Relaxed structures: amorphous SiO2/HfO2 with an oxide layer of 50% Ga and 50% P

Each slab has the added oxide between SiO2 below and HfO2 above. Learned potentials melted, quenched and relaxed it. DFT then relaxed only its middle, for up to 12 steps.

A slab (Ga4Hf24O112P4Si24), relaxed in r2SCAN:
168
Lattice="10.5 0 0 0 10.5 0 0 0 30" pbc="T T F"
O 8.882 0.385 5.281
O 0.942 1.291 5.374
O 3.593 0.827 5.508
O 0.524 9.231 5.503
O 6.196 0.616 5.593
O 0.556 6.672 5.735
Si 10.387 0.167 5.861
O 2.601 3.229 6.016
Si 7.65 1.052 6.127
Si 2.325 1.642 6.117
O 7.774 2.646 6.074
O 9.667 4.363 6.232
O 2.803 8.039 6.24
O 5.389 7.23 6.423
Si 1.197 8.036 6.356
Si 4.857 0.524 6.492
O 7.023 5.058 6.497
O 4.294 5.002 6.828
Si 0.125 5.529 6.802
Si 8.195 3.984 6.853
Si 5.708 5.776 7.085
Si 4.173 8.086 7.1
Si 2.924 4.26 7.231
O 4.696 9.592 7.193
O 10.269 0.291 7.471
O 1.544 5.079 7.462
O 7.701 0.554 7.679
O 2.305 1.253 7.72
O 4.858 1.587 7.749
O 9.619 6.216 7.895
O 0.794 8.129 7.953
O 8.339 3.732 8.45
O 8.791 8.791 8.375
Si 8.999 10.402 8.381
Si 3.509 1.893 8.627
O 3.242 3.494 8.636
O 3.883 7.493 8.594
Si 9.894 7.629 8.632
O 5.988 5.991 8.672
Si 5.173 7.126 9.555
O 9.39 0.493 9.802
O 5.92 8.562 9.81
O 10.489 3.47 9.961
Si 8.848 3.735 9.971
O 3.383 1.325 10.114
O 9.971 7.339 10.231
O 8.14 2.507 10.812
O 8.618 5.13 10.771
Si 8.439 0.926 11.011
O 4.811 6.515 10.987
O 7.297 10.351 11.134
Si 6.032 9.357 11.237
O 2.477 3.756 11.258
Si 0.866 3.856 11.261
Si 9.677 6.24 11.405
Si 3.797 1.06 11.648
O 4.843 10.385 11.59
O 0.529 5.348 11.699
O 9.446 0.654 12.297
O 4.272 2.495 12.308
O 0.384 2.709 12.368
O 6.043 8.242 12.365
O 2.576 0.587 12.6
P 3.397 3.771 12.571
Si 5.093 6.857 12.574
O 4.214 4.977 12.735
O 9.312 6.886 12.811
P 10.152 1.671 13.188
O 3.796 7.485 13.328
O 6.677 1.587 13.626
O 6.144 6.179 13.622
O 2.434 3.524 13.733
Si 2.038 0.088 14.032
O 9.084 2.425 13.975
O 1.821 9.006 14.037
O 0.563 0.883 14.121
O 1.56 6.412 14.328
Si 2.629 7.633 14.408
Ga 9.946 6.582 14.51
P 7.692 1.724 14.667
Ga 1.716 4.663 15.045
Si 6.762 6.628 15.022
O 10.37 4.837 15.114
O 8.252 0.406 15.221
O 8.158 5.813 15.266
O 7.083 8.211 15.295
O 2.795 0.526 15.381
O 9.935 8.063 15.597
O 7.533 2.81 15.744
O 3.191 7.657 15.927
Ga 8.846 4.157 15.983
Hf 8.505 9.148 16.238
O 5.797 6.168 16.259
O 10.256 2.776 16.43
O 2.67 3.956 16.364
O 10.132 0.329 17.307
Hf 3.144 0.469 17.294
P 10.488 1.771 17.485
O 4.594 9.585 17.502
O 4.324 1.983 17.631
Ga 3.556 4.258 17.838
O 8.22 4.521 17.765
Hf 3.508 7.744 17.848
O 7.714 10.336 17.923
O 1.493 1.814 17.989
Hf 6.663 5.923 17.989
O 7.919 7.688 17.98
O 2.114 9.26 18.109
O 2.627 5.873 18.315
O 5.37 4.38 18.354
O 5.356 7.399 18.727
Hf 6.188 9.336 18.718
O 9.657 2.216 18.79
O 10.085 5.822 19.105
Hf 5.372 2.453 19.231
O 10.021 9.134 19.183
Hf 8.982 0.262 19.52
Hf 8.992 4.109 19.612
O 5.767 0.536 19.657
O 3.37 3.515 19.72
Hf 9.071 7.445 19.744
O 3.04 0.566 19.917
O 7.309 2.731 20.018
O 7.586 5.776 20.036
Hf 1.475 5.859 19.968
O 2.99 7.682 20
Hf 1.485 9.288 20.019
Hf 1.639 2.186 20.092
O 0.618 3.927 20.246
O 7.663 9.146 20.21
O 0.453 0.586 20.393
O 0.564 7.516 20.63
O 5.085 9.177 21.206
O 5.036 2.319 21.308
O 5.045 5.762 21.281
O 8.505 0.616 21.628
Hf 4.115 0.432 21.715
O 8.595 4.059 21.705
O 2.571 5.653 21.766
O 8.527 7.439 21.754
Hf 4.079 7.498 21.765
O 2.623 2.301 21.867
Hf 4.096 4.064 21.863
O 2.608 9.336 21.858
Hf 7.019 2.272 22.099
Hf 7.019 5.775 22.099
Hf 7.019 9.273 22.102
O 6.129 0.523 22.724
O 6.131 4.023 22.717
O 6.128 7.523 22.726
O 0.104 2.263 22.755
O 0.103 5.768 22.758
O 0.103 9.267 22.767
Hf 9.541 0.521 23.472
Hf 9.543 4.021 23.459
Hf 9.541 7.521 23.467
O 3.181 0.519 23.645
O 3.183 4.023 23.643
Hf 1.855 2.268 23.692
Hf 1.856 5.769 23.694
O 3.185 7.521 23.655
Hf 1.856 9.267 23.697
O 8.327 2.271 23.818
O 8.325 5.765 23.814
O 8.325 9.267 23.825
O 0.816 0.521 24.541
O 0.816 4.016 24.532
O 0.815 7.515 24.539

A slab (Ga4Hf24O112P4Si24), relaxed in r2SCAN:
168
Lattice="10.5 0 0 0 10.5 0 0 0 30" pbc="T T F"
O 8.595 2.858 5.452
O 0.786 3.398 5.628
O 10.207 0.818 5.716
O 5.875 2.416 5.773
O 2.65 5.409 5.79
O 3.262 2.797 5.926
O 3.583 8.041 6
O 1.741 9.798 5.992
Si 10.053 2.413 6.054
O 4.184 0.282 6.212
Si 2.167 3.931 6.331
Si 7.246 3.088 6.353
O 9.866 8.601 6.41
Si 4.482 1.883 6.457
Si 0.245 10.005 6.526
O 7.181 4.684 6.635
O 5.073 6.066 6.564
Si 3.532 6.531 6.604
O 7.477 7.368 6.601
Si 3.209 9.513 6.587
Si 6.567 6.095 7.138
Si 8.673 8.107 7.434
O 10.048 2.59 7.664
O 7.49 2.323 7.762
O 4.572 2.184 8.046
O 2.063 4.099 7.965
O 2.935 6.519 8.124
O 0.291 10.341 8.116
O 3.147 9.309 8.19
O 8.343 9.506 8.229
Si 8.811 2.454 8.684
O 8.938 7.068 8.703
O 6.499 6.269 8.759
Si 2.335 5.307 9.036
Si 9.527 10.202 9.126
Si 3.613 2.519 9.294
O 8.984 1.133 9.575
Si 7.635 6.9 9.737
Si 3.363 9.856 9.727
O 3.115 1.091 9.82
O 8.772 3.673 9.771
O 3.452 4.023 9.809
O 1.221 5.666 10.038
O 7.111 8.346 10.196
O 4.863 9.588 10.217
O 10.005 9.38 10.399
O 2.371 8.999 10.62
O 7.714 5.814 10.879
Si 8.579 4.499 11.208
Si 6.103 9.146 11.17
Si 0.977 5.536 11.683
O 6.671 0.034 11.765
O 9.939 5.132 11.784
P 9.811 9.21 11.974
O 1.75 4.246 12.224
O 1.583 6.944 12.16
O 9.132 7.948 12.241
Si 2.071 8.503 12.183
O 7.827 3.628 12.307
O 9.122 0.019 12.435
O 5.888 8.097 12.401
O 0.745 9.402 12.504
Si 7.616 0.18 13.096
O 3.246 8.87 13.127
O 3.209 2.902 13.747
Si 1.766 3.564 13.73
O 7.704 1.568 13.845
O 5.697 3.172 13.824
Si 7.299 3.167 13.791
P 6.419 8.075 13.903
O 7.296 9.383 14.024
O 0.661 2.462 14.068
O 4.794 0.715 14.18
O 7.181 6.839 14.233
Si 4.5 2.268 14.494
O 1.472 4.92 14.639
Ga 3.797 9.726 14.698
O 5.216 8.274 14.786
O 0.788 7.297 14.943
O 10.077 9.605 14.882
O 7.906 3.985 15.042
O 2.289 0.163 15.284
Hf 0.404 1.025 15.467
P 1.576 6.076 15.676
P 10.309 8.347 15.711
O 3.015 6.476 15.771
O 9.063 7.559 15.995
O 4.238 2.612 16.057
Hf 7.621 6.066 16.318
O 9.392 1.842 16.357
O 5.689 6.02 16.436
O 3.829 9.125 16.549
Ga 7.977 2.862 16.706
Ga 4.413 7.376 16.657
O 0.861 5.71 16.931
O 0.609 8.818 16.911
O 6.502 1.875 17.042
Ga 2.794 0.073 17.183
O 1.397 1.401 17.179
Si 5.019 2.292 17.459
O 7.583 4.433 17.592
O 4.189 1.042 18.146
O 7.346 6.894 18.16
O 4.867 3.611 18.457
O 4.506 6.881 18.467
O 9.954 3.707 18.73
O 1.971 3.756 18.7
Hf 5.965 5.421 18.716
O 10.004 0.238 18.806
O 9.903 7.148 18.751
O 2.255 9.996 18.933
Hf 0.693 2.09 18.966
Hf 0.513 8.888 18.966
Hf 0.799 5.474 19.131
O 1.858 7.368 19.189
O 7.592 1.972 19.846
O 7.586 9.041 20.008
Hf 8.431 7.227 20.064
Hf 3.678 0.349 20.19
Hf 8.561 0.26 20.216
Hf 3.401 3.619 20.156
Hf 8.594 3.646 20.225
O 7.396 5.347 20.187
Hf 3.514 7.075 20.217
O 2.228 1.836 20.281
O 2.286 5.359 20.532
O 4.788 5.383 20.531
O 4.357 8.946 20.633
O 4.727 1.982 20.7
O 9.996 2.004 20.719
O 9.969 5.417 20.683
O 10.059 8.915 20.72
O 3.534 0.187 22.316
O 8.784 0.193 22.31
O 3.53 3.691 22.314
O 8.779 3.693 22.311
O 3.532 7.191 22.317
O 8.782 7.185 22.314
O 0.809 0.186 22.512
O 6.061 0.187 22.503
O 0.807 3.687 22.517
O 6.057 3.687 22.504
O 0.809 7.181 22.515
O 6.059 7.188 22.505
Hf 4.943 1.937 22.795
Hf 10.195 1.937 22.798
Hf 4.943 5.437 22.794
Hf 10.193 5.434 22.804
Hf 4.943 8.938 22.798
Hf 10.196 8.934 22.797
Hf 2.28 0.185 23.901
Hf 7.53 0.187 23.893
Hf 2.281 3.685 23.902
Hf 7.527 3.686 23.895
Hf 2.281 7.184 23.904
Hf 7.528 7.186 23.896
O 1.132 1.935 24.328
O 3.574 1.936 24.268
O 6.38 1.937 24.321
O 8.822 1.939 24.266
O 1.134 5.434 24.334
O 3.577 5.437 24.27
O 6.381 5.437 24.319
O 8.822 5.436 24.275
O 1.132 8.933 24.327
O 3.574 8.939 24.273
O 6.382 8.938 24.322
O 8.822 8.94 24.264

A slab (Ga4Hf24O112P4Si24), relaxed in r2SCAN:
168
Lattice="10.5 0 0 0 10.5 0 0 0 29" pbc="T T F"
O 2.804 2.815 5.04
O 8.186 3.61 5.022
O 5.684 2.677 5.188
O 4.209 0.537 5.251
O 9.304 6.249 5.278
O 7.726 0.898 5.406
O 0.268 4.088 5.361
O 0.856 7.983 5.463
Si 4.201 2.12 5.613
Si 7.235 2.443 5.696
Si 9.264 4.665 5.695
O 8.827 8.846 5.705
O 6.186 9.282 5.684
O 3.549 8.567 5.771
Si 1.425 3.113 5.932
Si 9.853 7.605 6.014
Si 4.667 9.713 6.072
Si 7.643 9.903 6.097
O 0.707 1.694 6.326
Si 2.077 8.446 6.447
O 1.689 9.894 7.051
O 4.124 2.274 7.219
O 8.797 4.752 7.249
O 7.365 2.613 7.318
O 1.978 3.761 7.317
Si 0.971 0.713 7.609
O 10.065 7.369 7.641
O 2.145 7.383 7.679
O 4.688 10.034 7.661
O 7.71 10.076 7.708
Si 2.926 2.761 8.186
Si 7.881 3.848 8.236
O 10.11 0.345 8.371
O 1.993 1.491 8.616
Si 0.854 7.152 8.644
O 6.637 4.723 8.76
Si 8.669 10.379 8.988
Si 4.57 10.11 9.27
O 3.611 3.348 9.489
O 8.85 3.475 9.474
O 0.926 5.827 9.582
O 5.072 1.112 9.7
O 0.934 8.402 9.691
O 3.06 10.008 9.868
O 7.907 0.971 9.955
O 5.387 8.915 10.013
O 8.913 9.126 9.989
Si 6.352 4.956 10.337
Si 4.604 2.479 10.39
O 5.452 6.237 10.48
O 3.248 7.512 10.48
Si 2.249 8.787 10.545
O 5.73 3.529 10.856
Si 4.806 7.646 10.91
Si 8.875 3.948 11.035
O 7.728 5.094 11.178
Si 1.104 5.372 11.158
O 2.339 4.364 11.418
O 10.271 4.526 11.514
Si 7.893 1.222 11.573
Si 8.769 9.02 11.616
O 3.894 2.033 11.851
O 8.52 2.653 11.921
O 7.385 8.295 11.884
O 1.837 9.105 12.08
O 8.749 0.039 12.229
O 1.258 6.554 12.227
O 6.385 1.169 12.252
O 9.899 8.256 12.439
O 4.836 7.802 12.511
Ga 2.823 3.519 12.877
Si 0.924 7.995 12.884
Si 5.07 1.659 12.997
Ga 6.408 8.043 13.336
O 4.992 3.093 13.728
O 4.471 0.52 13.977
O 2.116 2.396 14.22
O 2.602 4.724 14.399
O 7.4 6.876 14.404
O 1.135 8.009 14.469
O 6.093 9.268 14.683
O 8.052 2.788 14.991
P 4.845 10.005 15.114
O 5.51 5.464 15.173
P 2.223 3.517 15.299
O 3.655 9.102 15.338
Ga 5.022 3.742 15.399
P 6.811 6.15 15.581
Ga 1.847 9.017 15.766
O 7.889 5.099 16.076
O 0.964 0.037 16.158
O 3.463 3.302 16.242
O 0.99 3.636 16.177
P 7.863 3.477 16.258
O 5.188 0.314 16.37
O 6.307 3.298 16.739
O 6.53 7.042 16.784
O 8.748 3.26 17.485
O 1.646 8.437 17.64
O 8.922 0.781 17.924
Hf 0.222 10.475 17.915
O 1.733 5.479 18.08
Hf 0.451 3.841 18.151
O 9.675 5.512 18.235
O 9.63 8.651 18.248
O 4.201 8.762 18.193
Hf 5.205 0.091 18.398
O 3.942 1.801 18.388
O 0.887 1.875 18.448
O 4.661 5.315 18.374
Hf 0.446 7.073 18.548
Hf 5.545 7.253 18.551
Hf 5.364 3.345 18.695
O 6.614 9.191 18.863
O 6.456 1.523 19.068
Hf 8.399 1.843 19.458
O 7.032 3.898 19.559
O 7.156 6.862 19.634
O 1.609 10.352 19.616
Hf 3.004 5.35 19.707
Hf 2.873 8.802 19.733
Hf 8.338 8.752 19.746
Hf 2.512 1.757 19.771
O 1.772 3.693 19.791
Hf 8.409 5.283 19.798
O 1.77 7.101 20.045
O 9.58 3.512 20.087
O 4.298 7.103 20.221
O 4.152 10.478 20.211
O 9.194 0.062 20.289
O 4.204 3.587 20.287
O 9.597 7.077 20.27
O 3.046 1.796 21.876
O 8.296 1.804 21.879
O 3.051 5.302 21.875
O 8.299 5.301 21.88
O 3.049 8.808 21.879
O 8.3 8.801 21.88
O 0.324 1.802 22.075
O 5.574 1.8 22.073
O 0.327 5.3 22.069
O 5.577 5.302 22.076
O 0.326 8.801 22.077
O 5.579 8.802 22.07
Hf 4.46 0.05 22.363
Hf 9.712 0.051 22.363
Hf 4.464 3.551 22.359
Hf 9.71 3.551 22.363
Hf 4.465 7.053 22.361
Hf 9.713 7.05 22.364
Hf 1.798 1.8 23.462
Hf 7.045 1.8 23.463
Hf 1.799 5.299 23.458
Hf 7.049 5.3 23.466
Hf 1.798 8.801 23.465
Hf 7.048 8.801 23.463
O 3.091 0.052 23.839
O 8.34 0.053 23.834
O 3.093 3.55 23.829
O 8.342 3.553 23.838
O 3.093 7.053 23.831
O 8.343 7.051 23.836
O 0.65 0.052 23.891
O 5.899 0.05 23.889
O 0.652 3.553 23.888
O 5.9 3.551 23.888
O 0.652 7.048 23.889
O 5.901 7.054 23.891

A slab (Ga4Hf24O112P4Si24), relaxed in r2SCAN:
168
Lattice="10.5 0 0 0 10.5 0 0 0 29" pbc="T T F"
O 7.322 1.73 5.054
O 6.641 9.567 5.134
O 9.236 10.458 5.163
O 7.495 7.1 5.32
O 0.609 8.67 5.279
O 7.77 4.581 5.372
O 1.306 0.767 5.523
Si 7.697 0.242 5.606
O 10.034 6.24 5.585
O 4.83 7.526 5.722
O 2.22 6.694 5.779
Si 0.179 10.134 5.817
Si 6.352 8.117 5.866
O 3.028 2.708 5.993
Si 7.357 3.101 5.961
Si 8.454 5.959 5.962
O 4.219 4.967 6.082
Si 0.727 7.261 6.08
Si 3.73 6.478 6.346
O 5.844 3.1 6.578
Si 1.938 1.7 6.695
Si 4.263 3.494 6.749
O 8.655 2.882 6.889
O 7.672 0.173 7.24
O 6.643 8.289 7.449
O 0.143 10.117 7.448
O 0.671 2.4 7.495
O 8.443 6.073 7.595
O 0.541 7.594 7.68
O 2.887 0.908 7.781
O 3.634 6.554 7.944
Si 9.725 2.888 8.077
Si 7.491 9.409 8.249
O 3.903 3.24 8.341
Si 0.024 8.908 8.528
O 10.012 4.357 8.711
O 8.93 8.856 8.762
Si 3.571 1.795 8.972
Si 7.491 5.882 9.029
O 5.843 5.961 8.972
O 9.218 1.728 9.127
Si 4.374 6.584 9.39
O 4.916 1.165 9.612
O 6.761 9.87 9.555
O 7.994 4.628 9.895
O 0.672 9.092 9.983
O 7.685 7.128 10.132
O 2.494 1.997 10.162
O 4.347 8.064 10.191
Si 9.822 4.47 10.391
O 3.537 5.571 10.35
Si 6.091 0.47 10.484
Si 8.831 1.715 10.688
O 1.026 4.519 10.678
O 7.231 1.524 10.965
O 9.475 3.062 11.28
Si 2.181 5.434 11.306
Si 10.322 9.387 11.299
O 9.498 0.301 11.355
O 9.624 5.813 11.374
O 3.011 10.296 11.395
Si 8.45 6.859 11.508
Si 4.181 9.103 11.488
Si 2.805 1.397 11.624
O 1.599 6.891 11.679
O 5.509 10.032 11.674
O 9.069 8.383 11.921
O 4.072 2.148 12.31
O 1.401 1.787 12.445
Ga 4.304 3.86 12.745
O 2.833 4.788 12.68
O 0.694 9.369 12.657
O 7.502 6.399 12.792
O 3.805 8.314 12.842
Ga 2.024 8 13.005
O 5.943 4.472 13.178
Hf 9.193 9.744 13.724
P 7.088 5.27 13.826
P 0.86 1.766 13.895
O 10.033 1.031 14.034
O 7.504 10.379 14.038
O 8.226 4.303 14.131
O 0.647 3.159 14.464
O 1.904 0.884 14.588
O 1.547 7.667 14.738
O 4.602 0.874 14.787
O 10.237 5.944 14.814
O 6.669 6.004 15.081
O 9.656 8.359 15.094
Ga 9.78 4.224 15.182
P 0.228 7.265 15.381
Hf 6.264 0.226 15.553
Si 3.208 0.765 15.585
Ga 5.36 7.213 15.633
O 6.011 8.813 15.606
O 3.911 6.16 15.805
O 7.558 1.732 16.103
O 3.014 9.832 16.313
O 3.056 2.125 16.434
O 0.445 7.124 16.882
O 9.675 3.76 16.997
O 5.266 0.308 17.554
O 10.446 1.01 17.55
Hf 8.735 2.039 17.559
Hf 3.637 5.821 17.69
O 5.072 7.524 17.703
O 4.811 4.099 17.843
O 7.978 0.02 17.975
O 2.131 4.492 18.036
O 8.918 8.064 18.18
Hf 3.355 9.294 18.17
Hf 3.296 2.654 18.262
O 2.503 7.29 18.481
O 2.826 0.684 18.666
Hf 0.527 7.564 18.847
P 8.484 9.349 18.837
O 7.167 2.398 18.931
Hf 0.407 4.04 19.085
O 1.439 9.333 19.075
O 7.18 5.73 19.172
Hf 6.05 0.593 19.261
Hf 0.869 0.779 19.295
Hf 6.108 4.074 19.345
Hf 6.056 7.32 19.375
O 1.755 2.615 19.588
O 10.291 5.857 19.648
O 9.764 2.404 19.681
O 7.196 9.149 19.671
O 4.754 2.291 19.755
O 4.636 5.866 19.759
O 4.69 9.386 19.764
O 9.637 9.748 19.773
O 0.539 0.626 21.423
O 5.788 0.626 21.412
O 0.538 4.124 21.419
O 5.786 4.129 21.413
O 0.539 7.63 21.418
O 5.787 7.625 21.411
O 3.26 0.63 21.605
O 8.513 0.627 21.613
O 3.257 4.127 21.604
O 8.511 4.128 21.612
O 3.261 7.627 21.612
O 8.51 7.63 21.607
Hf 4.377 2.379 21.892
Hf 9.628 2.378 21.904
Hf 4.374 5.877 21.894
Hf 9.624 5.88 21.898
Hf 4.377 9.379 21.892
Hf 9.629 9.377 21.903
Hf 1.795 0.626 23.004
Hf 7.04 0.626 22.998
Hf 1.79 4.125 23.002
Hf 7.038 4.127 22.999
Hf 1.79 7.627 23.003
Hf 7.037 7.627 22.997
O 0.496 2.378 23.38
O 2.94 2.377 23.421
O 5.744 2.38 23.366
O 8.185 2.377 23.425
O 0.493 5.881 23.37
O 2.935 5.873 23.423
O 5.74 5.878 23.369
O 8.183 5.88 23.422
O 0.498 9.376 23.378
O 2.941 9.38 23.422
O 5.745 9.378 23.366
O 8.187 9.375 23.425

A slab (Ga4Hf24O112P4Si24), relaxed in r2SCAN:
168
Lattice="10.5 0 0 0 10.5 0 0 0 30" pbc="T T F"
O 9.89 1.242 5.437
O 2.17 0.05 5.478
O 4.675 0.869 5.503
O 7.197 1.579 5.68
O 4.207 8.718 5.839
O 5.341 3.475 5.958
Si 0.76 0.581 6.13
Si 3.661 10.243 6.108
Si 5.706 1.906 6.223
O 4.379 6.017 6.217
O 2.787 3.875 6.319
Si 8.631 1.666 6.43
Si 4.265 4.461 6.672
Si 4.683 7.5 6.83
O 0.191 9.733 6.837
O 8.65 3.185 7.019
O 0.354 4.46 6.988
O 1.183 1.843 7.055
O 6.298 7.531 7.091
Si 1.56 3.396 7.267
O 8.454 5.859 7.394
Si 9.352 4.511 7.623
O 8.646 0.603 7.673
O 3.704 10.429 7.733
O 5.608 1.663 7.84
Si 7.62 7.162 7.978
O 8.622 8.437 7.975
Si 9.533 9.768 7.98
O 3.813 7.754 8.185
O 4.452 4.374 8.296
Si 4.726 0.668 8.763
O 2.054 3.38 8.812
O 9.582 4.357 9.219
Si 3.209 4.364 9.347
O 10.29 10.197 9.332
O 2.572 5.855 9.426
O 5.716 10.075 9.438
O 7.38 6.809 9.542
Si 3.574 7.104 9.662
O 3.924 1.43 9.909
O 4.973 6.565 10.229
O 9.35 2.11 10.668
Si 9.331 3.742 10.716
Si 0.523 9.956 10.711
O 3.732 3.968 10.776
Si 6.407 6.977 10.824
O 2.994 7.967 10.902
O 0.514 8.352 10.877
O 1.96 0.173 10.968
Si 6.072 9.976 11.024
O 7.348 0.429 11.313
Si 3.436 0.784 11.321
O 7.837 4.023 11.322
O 6.499 8.483 11.378
O 0.046 4.208 11.736
Si 8.746 1.095 11.784
O 4.666 10.314 11.787
Si 1.689 7.844 11.885
O 10.018 10.49 11.926
O 6.684 6.099 12.138
Si 3.809 3.528 12.305
O 3.415 1.956 12.421
O 1.349 6.372 12.399
Si 6.863 4.547 12.549
O 5.355 3.864 12.702
Si 1.057 4.857 12.839
O 2.547 4.23 13.067
O 1.706 8.908 13.093
O 8.628 1.649 13.245
Ga 0.201 9.732 13.681
O 7.635 4.359 13.946
O 9.354 8.667 14.116
O 0.312 4.766 14.31
Ga 8.049 2.72 14.559
O 0.449 0.689 14.762
O 6.346 2.016 14.946
O 6.723 10.044 15.343
O 1.341 6.755 15.492
Ga 8.317 9.127 15.468
O 9.374 2.397 15.835
Si 0.429 5.394 15.781
O 2.553 8.937 15.751
P 6.14 0.849 15.888
P 10.171 1.073 16.04
O 7.676 7.456 16.082
O 4.636 0.548 16.158
O 9.189 10.462 16.445
O 9.473 5.781 16.467
P 1.705 7.892 16.46
O 1.211 4.637 16.952
P 8.126 6.352 17.002
O 0.438 8.418 17.114
O 0.705 1.28 17.152
O 7.184 5.154 17.208
Hf 3.931 9.496 17.198
O 6.725 1.276 17.253
O 5.389 8.299 17.433
O 2.581 7.479 17.699
O 8.245 7.012 18.432
O 2.468 10.052 18.692
O 2.472 2.898 18.947
Hf 1.171 4.539 18.913
Ga 6.454 4.762 18.927
O 10.358 2.996 19.005
O 4.98 10.175 18.995
O 5.519 3.148 19.075
O 0.289 6.441 19.122
Hf 1.091 8.35 19.149
O 7.539 9.966 19.096
Hf 6.361 1.193 19.207
Hf 1.14 1.272 19.166
O 5.562 6.342 19.244
Hf 6.399 8.296 19.172
O 10.421 10.029 19.18
O 7.98 4.709 20.03
O 2.747 5.052 20.114
O 7.907 1.515 20.423
Hf 3.889 3.059 20.445
Hf 9.192 6.496 20.42
O 2.71 8.134 20.419
Hf 3.674 10.03 20.542
Hf 8.982 9.967 20.521
Hf 9.165 3.072 20.587
Hf 4.045 6.475 20.576
O 2.606 1.204 20.716
O 7.937 8.083 20.681
O 5.129 1.295 20.942
O 5.198 8.353 20.914
O 10.401 1.31 20.979
O 10.412 4.741 20.999
O 10.423 8.247 20.951
O 5.048 4.704 21.109
O 3.997 3.01 22.637
O 9.248 3.004 22.633
O 3.99 6.519 22.641
O 9.242 6.514 22.634
O 3.988 10.017 22.638
O 9.238 10.015 22.632
O 1.275 3.012 22.826
O 6.525 3.012 22.825
O 1.268 6.514 22.833
O 6.517 6.515 22.835
O 1.266 10.015 22.832
O 6.516 10.013 22.834
Hf 0.153 1.264 23.118
Hf 5.403 1.264 23.121
Hf 0.159 4.76 23.116
Hf 5.408 4.761 23.122
Hf 0.153 8.265 23.119
Hf 5.401 8.265 23.126
Hf 2.741 3.012 24.22
Hf 7.992 3.009 24.217
Hf 2.739 6.514 24.223
Hf 7.991 6.512 24.219
Hf 2.737 10.015 24.223
Hf 7.989 10.012 24.219
O 1.589 1.267 24.647
O 4.032 1.264 24.595
O 6.841 1.265 24.646
O 9.282 1.259 24.591
O 1.595 4.761 24.646
O 4.035 4.763 24.591
O 6.847 4.76 24.646
O 9.286 4.758 24.585
O 1.589 8.264 24.646
O 4.03 8.269 24.599
O 6.842 8.263 24.649
O 9.282 8.264 24.589
